Relaxed structures: amorphous Ge25Sb25Te26Se24

A learned potential made each cell by melting and quenching, and set its density. DFT then relaxed only the atoms.

A cell of the glass (Ge20Sb20Se19Te21), relaxed in r2SCAN-D3:
80
Lattice="13.5642 0 0 0 13.5642 0 0 0 13.5642" pbc="T T T"
Sb 1.751 12.453 0.106
Sb 1.931 7.007 0.172
Se 2.195 4.376 0.352
Se 6.289 7.596 0.49
Se 12.245 3.349 0.596
Te 7.321 3.845 0.838
Te 9.546 10.452 0.757
Te 12.542 13.425 0.806
Ge 5.474 0.426 1.312
Sb 11.638 6.976 1.39
Sb 2.898 1.112 1.514
Te 9.164 0.717 1.588
Sb 12.381 10.71 1.913
Ge 9.277 8.037 2.196
Sb 10.484 4.481 2.333
Te 5.579 11.526 2.293
Se 1.581 10.881 2.572
Ge 7.013 1.886 2.686
Sb 8.683 11.878 3.023
Sb 11.858 1.055 3.326
Se 4.001 3.428 3.515
Te 2.535 6.776 3.732
Sb 2.738 12.9 3.833
Ge 1.61 4.158 3.914
Te 7.667 5.627 3.855
Sb 13.527 7.753 4.309
Te 11.368 12.102 4.433
Se 11.698 4.666 4.675
Te 10.228 8.698 4.673
Te 0.847 1.171 4.849
Ge 7.612 9.575 4.978
Se 3.65 9.9 5.081
Te 5.472 0.005 5.615
Ge 7.317 3.704 5.624
Ge 4.84 3.719 5.702
Ge 9.852 6.084 5.727
Sb 1.087 10.104 5.716
Te 8.915 1.636 5.936
Ge 3.893 5.945 6.493
Te 6.425 7.795 6.678
Te 1.443 4.494 6.762
Ge 0.031 6.753 6.8
Se 8.378 11.112 6.787
Sb 3.645 1.654 6.962
Se 11.874 0.599 7.504
Sb 4.507 9.699 7.513
Se 7.796 4.672 7.768
Se 1.485 8.427 7.811
Se 11.936 10.229 7.826
Sb 6.268 12.036 7.843
Ge 9.425 2.942 8.183
Ge 11.865 3.665 8.196
Te 2.125 12.246 8.214
Te 11.524 6.477 8.325
Sb 10.771 12.317 8.892
Se 4.546 5.91 8.95
Te 5.08 2.044 9.324
Sb 0.445 0.708 9.373
Ge 0.252 10.315 9.39
Sb 3.134 4.055 10.014
Te 8.665 1.459 10.261
Ge 4.469 8.306 10.42
Te 7.144 8.962 10.479
Se 12.52 3.258 10.56
Ge 4.025 13 10.577
Se 12.628 12.547 10.767
Se 7.35 5.162 10.977
Ge 12.926 8.598 11.22
Se 1.053 6.817 11.27
Se 2.197 0.78 11.675
Ge 8.632 3.398 12.064
Ge 11.045 4.14 12.234
Ge 7.941 7.148 12.241
Te 3.576 10.415 12.218
Sb 10.744 6.852 12.27
Te 6.238 0.03 12.396
Sb 4.475 4.247 12.649
Ge 4.449 6.961 12.615
Sb 6.253 10.656 13.106
Se 0.117 9.661 13.253

A cell of the glass (Ge20Sb20Se19Te21), relaxed in r2SCAN-D3:
80
Lattice="13.5642 0 0 0 13.5642 0 0 0 13.5642" pbc="T T T"
Te 4.006 12.467 0.247
Sb 11.352 4.485 0.539
Ge 3.171 5.904 0.627
Sb 0.785 12.768 0.609
Ge 6.652 7.332 0.793
Ge 4.144 9.85 0.825
Ge 3.24 2.097 1.264
Se 11.893 13.22 1.54
Se 2.1 8.827 1.586
Ge 7.919 9.29 1.766
Se 1.752 4.042 1.927
Ge 6.845 3.545 2.104
Te 12.279 6.622 2.082
Te 7.99 0.791 2.279
Te 5.201 6.054 2.569
Sb 10.692 2.742 2.72
Se 5.701 10.192 2.674
Se 12.26 9.837 3.013
Te 1.786 12.553 3.215
Te 4.646 2.572 3.583
Te 8.878 4.856 3.571
Ge 12.676 12.214 3.709
Sb 5.765 13.509 3.813
Sb 13.151 2.954 4.23
Sb 10.213 8.866 4.25
Ge 12.786 5.587 4.464
Ge 4.822 8.638 4.538
Te 1.503 6.804 4.629
Sb 8.548 11.182 4.669
Se 7.128 7.688 4.88
Sb 10.378 13.273 5.214
Sb 7.882 1.302 5.325
Se 11.719 2.871 6.429
Ge 5.063 10.455 6.513
Sb 8.592 4.476 6.618
Ge 11.434 6.081 6.621
Se 5.921 4.008 6.704
Te 4.148 12.946 6.696
Te 2.292 3.121 6.844
Te 11.6 8.84 6.799
Ge 1.834 5.651 6.89
Se 0.278 0.118 7.113
Se 3.852 7.103 7.125
Sb 8.04 7.368 7.295
Te 7.575 10.776 7.289
Te 1.349 9.901 7.728
Sb 11.49 12.498 7.836
Ge 5.825 6.032 7.963
Ge 13.508 2.656 8.187
Te 7.626 0.601 8.304
Te 13.372 5.852 8.493
Sb 2.15 12.655 8.685
Sb 4 9.299 8.756
Sb 10.267 1.372 8.926
Se 8.795 4.314 9.639
Sb 6.547 2.819 9.703
Sb 11.47 8.428 10.024
Ge 0.09 9.999 10.098
Te 9.679 10.609 10.089
Se 3.943 1.042 10.175
Se 5.39 5.908 10.287
Se 5.822 11.365 10.271
Ge 7.841 6.443 10.609
Sb 2.549 3.554 11.011
Te 13.054 12.394 10.966
Ge 7.167 9.583 11.407
Se 1.87 9.347 11.508
Ge 5.335 13.27 11.631
Te 9.879 0.795 11.739
Se 1.047 5.625 12.058
Se 0.886 1.992 12.244
Sb 7.212 1.619 12.314
Sb 10.651 11.511 12.636
Se 4.983 8.257 12.778
Te 4.607 3.711 13.02
Te 11.853 8.8 13.124
Te 8.158 5.582 13.181
Se 7.826 10.905 13.447
Ge 0.287 3.929 13.525
Ge 0.696 10.018 13.52

A cell of the glass (Ge20Sb20Se19Te20), relaxed in r2SCAN-D3:
79
Lattice="13.4981 0 0 0 13.4981 0 0 0 13.4981" pbc="T T T"
Sb 4.232 1.312 0.21
Ge 3.653 8.532 0.243
Ge 10.187 11.67 0.24
Te 1.888 4.01 0.259
Se 10.075 9.029 0.737
Ge 4.127 5.133 1.068
Sb 5.152 12.233 1.194
Ge 13.441 0.836 1.446
Te 6.106 8.821 1.57
Te 7.198 1.779 1.727
Se 8.168 5.598 1.749
Se 12.484 12.099 1.758
Te 2.636 11.295 2.091
Ge 6.265 4.213 2.24
Sb 0.487 6.387 2.241
Ge 11.839 2.746 2.425
Te 3.222 6.784 2.897
Ge 1.673 0.114 3.028
Te 8.445 11.956 3.427
Te 3.401 1.997 3.642
Sb 5.618 0.112 3.714
Sb 13.446 8.883 3.717
Se 0.046 3.724 3.954
Ge 8.647 1.147 4.181
Te 10.723 8.214 4.223
Ge 11.89 12.244 4.21
Se 11.14 1.156 4.255
Sb 8.316 6.015 4.378
Se 6.123 4.511 4.581
Se 0.672 13.026 5.063
Se 9.785 4.07 5.155
Sb 4.035 11.603 5.536
Ge 12.117 4.932 5.579
Se 1.236 8.186 5.868
Ge 8.221 11.515 5.992
Se 2.894 4.847 6.083
Sb 6.107 9.93 6.631
Sb 2.307 2.37 6.688
Ge 10.967 8.358 6.844
Te 8.104 0.382 7.059
Sb 5.141 2.018 7.172
Ge 10.226 10.662 7.2
Sb 1.683 10.964 7.276
Se 12.397 3.391 7.635
Se 9.1 7.086 7.743
Te 12.165 12.277 7.724
Sb 13.257 7.011 7.756
Ge 4.427 13.018 7.787
Ge 2.184 5.656 8.198
Te 4.144 7.336 8.776
Se 2.264 13.08 8.8
Se 5.634 11.17 8.858
Sb 10.678 0.884 9.006
Ge 7.619 8.521 9.212
Sb 11.231 4.981 9.273
Ge 2.557 9.369 9.333
Se 9.325 10.417 9.434
Te 2.127 3.277 9.558
Te 8.656 3.524 9.579
Sb 4.986 3.278 9.808
Se 0.299 8.563 9.797
Sb 8.304 12.848 9.826
Te 5.27 0.819 11.095
Te 12.695 3.991 11.537
Sb 11.931 0.767 11.644
Se 8.131 7.426 11.567
Te 3.458 10.458 11.594
Te 11.833 11.389 11.618
Ge 1.724 5.909 11.799
Sb 11.012 7.782 12.112
Te 4.571 6.401 12.282
Sb 8.602 3.566 12.384
Se 7.608 11.357 12.373
Te 1.524 0.534 12.778
Se 9.724 1.257 13.011
Ge 1.128 11.206 13.036
Ge 7.788 9.199 13.183
Te 0.463 8.015 13.293
Sb 10.879 5.097 13.358

A cell of the glass (Ge20Sb20Se19Te21), relaxed in r2SCAN-D3:
80
Lattice="13.5642 0 0 0 13.5642 0 0 0 13.5642" pbc="T T T"
Se 5.46 11.535 0.37
Sb 6.293 3.952 0.737
Ge 0.013 6.228 0.697
Te 11.062 6.981 0.918
Te 5.517 7.668 1.132
Te 3.071 1.07 1.207
Sb 10.669 3.663 1.421
Sb 11.236 0.74 1.639
Te 8.561 13.387 1.933
Ge 4.87 2.508 2.477
Te 2.615 9.896 2.458
Te 12.244 10.827 2.717
Sb 8.202 4.3 2.85
Sb 4.425 12.015 2.755
Te 8.823 9.091 3.024
Te 0.668 5.888 3.182
Sb 12.819 3.435 3.344
Sb 6.76 7.246 3.611
Ge 8.245 1.783 3.657
Sb 11.316 7.789 3.664
Se 3.826 4.043 4.006
Ge 0.902 11.016 4.063
Se 6.378 11.01 4.145
Se 5.98 1.17 4.412
Se 1.62 13.269 4.44
Sb 9.993 11.571 4.879
Se 9.914 5.981 5.142
Sb 5.011 9.053 5.132
Ge 11.132 3.968 5.327
Te 11.669 0.276 5.581
Ge 9.71 1.957 5.657
Ge 5.22 3.151 5.721
Te 2.504 5.999 6.241
Te 0.874 10.116 6.539
Te 10.714 9.586 6.691
Sb 6.997 4.758 6.874
Sb 1.726 12.738 7.009
Se 3.579 2.007 7.096
Se 4.252 11.958 7.227
Te 8.102 12.209 7.211
Te 6.626 8.582 7.371
Ge 12.159 4.111 7.558
Ge 8.479 2.622 7.723
Se 0.512 2.771 7.714
Se 12.629 6.386 8.082
Ge 4.914 0.419 8.329
Ge 2.254 4.398 8.341
Sb 3.288 7.744 8.346
Ge 7.301 0.747 8.829
Se 9.093 6.978 8.785
Ge 9.953 11.109 8.76
Sb 5.002 5.376 9.148
Te 11.803 12.976 9.166
Te 10.435 3.235 9.386
Ge 5.778 10.528 9.396
Sb 1.41 6.373 10.085
Ge 7.196 6.608 10.25
Sb 11.099 6.259 10.306
Sb 1.751 11.819 10.258
Te 6.183 2.85 10.578
Se 12.06 8.871 10.584
Sb 3.769 0.365 10.803
Se 2.128 2.363 10.922
Ge 9.664 9.594 10.887
Te 7.599 12.737 10.874
Te 3.525 9.802 10.96
Se 6.435 8.655 11.211
Se 3.605 6.022 11.573
Ge 11.723 12.709 11.758
Te 8.415 5.675 12.355
Se 11.277 1.285 12.655
Se 10.136 11.229 12.725
Te 0.513 11.91 12.771
Sb 7.399 1.668 12.885
Sb 2.795 3.902 12.941
Se 0.175 4.197 13.01
Ge 5.097 0.206 13.21
Ge 12.638 9.357 13.157
Se 1.212 7.999 13.344
Ge 7.814 8.26 13.394

A cell of the glass (Ge20Sb20Se20Te21), relaxed in r2SCAN-D3:
81
Lattice="13.6208 0 0 0 13.6208 0 0 0 13.6208" pbc="T T T"
Se 9.911 4.059 0.157
Sb 11.687 7.634 0.409
Te 2.759 0.143 0.535
Sb 1.42 2.714 1.034
Te 0.421 6.117 1.061
Se 8.717 11.765 1.356
Ge 0.152 13.003 1.38
Ge 6.244 4.139 1.466
Sb 12.433 9.933 2.013
Se 12.981 1.669 2.128
Te 2.4 9.51 2.244
Sb 6.276 12.006 2.248
Te 4.19 5.687 2.275
Se 5.42 2.024 2.399
Ge 9.592 3.892 2.48
Se 9.297 1.556 2.964
Ge 9.959 10.58 3.016
Sb 5.902 9.186 3.055
Se 7.628 4.903 3.308
Se 11.25 5.023 3.627
Sb 1.38 7.161 3.619
Ge 3.549 3.35 3.772
Te 8.563 8.548 3.801
Te 2.799 13.226 4.207
Te 12.585 8.466 4.394
Sb 7.236 1.933 4.547
Ge 2.511 10.628 4.623
Se 10.596 12.277 4.689
Se 6.998 12.848 4.668
Sb 13.301 12.657 4.801
Se 0.659 4.083 4.944
Sb 11.969 2.849 5.121
Se 4.647 4.797 5.514
Te 4.795 9.803 5.704
Sb 0.53 10.403 6.447
Ge 5.106 12.408 6.547
Ge 9.23 12.049 6.818
Se 10.913 6.475 6.89
Ge 2.468 0.48 6.969
Te 13.287 0.73 7.039
Te 9.222 1.115 6.953
Ge 1.403 4.408 7.189
Te 1.82 7.014 7.187
Ge 11.349 4.195 7.433
Sb 7.601 9.149 7.555
Sb 3.923 3.625 7.779
Se 2.303 11.824 7.941
Se 6.455 11.583 8.583
Te 11.114 11.565 8.694
Se 13.341 3.896 8.785
Ge 11.251 7.446 9.037
Se 7.448 3.798 9.149
Te 6.83 7.052 9.111
Ge 9.74 9.399 9.127
Ge 9.806 3.952 9.412
Sb 0.159 8.25 9.421
Sb 3.549 6.085 9.491
Sb 7.6 1.082 9.557
Te 3.895 1.28 10.008
Ge 4.35 11.955 10.059
Te 10.386 1.565 10.484
Te 3.367 9.238 10.638
Sb 0.243 12.617 10.783
Te 10.5 5.883 10.987
Sb 0.952 5.967 10.977
Ge 6.235 8.964 11.342
Ge 1.998 0.773 11.674
Te 9.027 9.528 11.685
Sb 8.446 12.328 11.688
Se 4.434 4.441 11.942
Te 12.512 9.422 11.911
Se 0.807 2.806 12.113
Sb 1.572 10.527 12.4
Te 6.828 1.665 12.542
Ge 6.942 4.457 12.45
Te 5.825 11.635 12.487
Ge 1.964 7.62 12.894
Se 12.437 13.046 12.907
Sb 9.559 1.431 13.325
Ge 4.088 6.413 13.281
Se 6.192 7.579 13.439

A cell of the glass (Ge20Sb20Se19Te21), relaxed in r2SCAN-D3:
80
Lattice="13.5642 0 0 0 13.5642 0 0 0 13.5642" pbc="T T T"
Te 13.487 2.673 0.016
Se 3.764 2.236 0.077
Ge 4.83 7.255 0.108
Sb 10.251 3 0.508
Ge 12.805 0.165 0.641
Se 6.383 12.739 0.633
Te 10.175 13.539 0.582
Se 2.3 8.735 1.123
Te 12.04 9.389 1.158
Ge 5.657 1.469 1.444
Sb 7.753 8.811 1.557
Ge 0.832 10.813 1.569
Ge 2.21 1.5 1.796
Te 13.378 5.838 2.12
Sb 2.774 5.482 2.3
Te 6.131 4.91 2.609
Ge 5.646 11.997 2.739
Sb 8.787 6.492 3.129
Se 5.773 9.62 3.187
Sb 9.66 10.267 3.233
Te 3.261 12.829 3.171
Te 13.204 13.307 3.218
Ge 13.261 8.307 3.314
Te 10.132 3.282 3.365
Ge 2.982 9.216 3.406
Ge 7.343 2.611 3.559
Se 2.536 3.326 3.72
Sb 10.358 13.358 3.716
Ge 13.356 3.554 3.846
Se 3.095 6.936 4.389
Te 7.193 13.036 4.577
Te 10.881 8.111 4.659
Ge 5.41 5.261 5.233
Ge 1.618 11.129 5.347
Te 7.521 6.933 5.59
Sb 7.997 10.513 5.606
Se 13.127 5.202 5.652
Se 6.824 3.049 6.084
Te 10.442 11.767 6.329
Se 2.741 1.255 6.491
Te 12.319 1.205 6.707
Se 3.783 10.939 6.668
Se 0.193 9.637 6.774
Ge 0.943 13.228 6.8
Sb 9.206 3.701 6.94
Sb 4.726 13.236 7.485
Sb 2.376 3.692 7.827
Sb 13.023 3.702 7.756
Sb 8.865 1.092 8.131
Se 9.348 8.687 8.578
Sb 11.774 7.695 8.736
Sb 6.256 9.07 8.743
Se 4.952 6.077 8.803
Ge 1.052 10.111 8.922
Sb 8.49 5.545 8.99
Se 7.03 11.595 9.038
Se 1.192 6.084 9.216
Se 1.015 12.66 9.265
Se 6.655 1.762 9.482
Sb 9.676 11.14 9.489
Sb 3.671 9.846 9.956
Sb 3.476 13.102 10.108
Ge 3.245 7.055 10.225
Te 2.949 2.628 10.398
Sb 11.056 5.379 10.369
Te 10.412 1.31 10.523
Ge 6.271 4.794 10.571
Te 12.634 9.561 10.668
Ge 0.229 2.511 10.877
Ge 0.165 5.047 11.264
Ge 6.96 8.913 11.337
Sb 7.856 0.692 11.575
Se 7.016 6.673 12.236
Te 9.024 10.258 12.2
Se 3.222 5.922 12.3
Te 4.826 9.782 12.679
Te 0.755 12.198 12.795
Te 10.523 6.239 12.993
Ge 13.146 7.04 13.036
Te 7.397 2.936 13.309
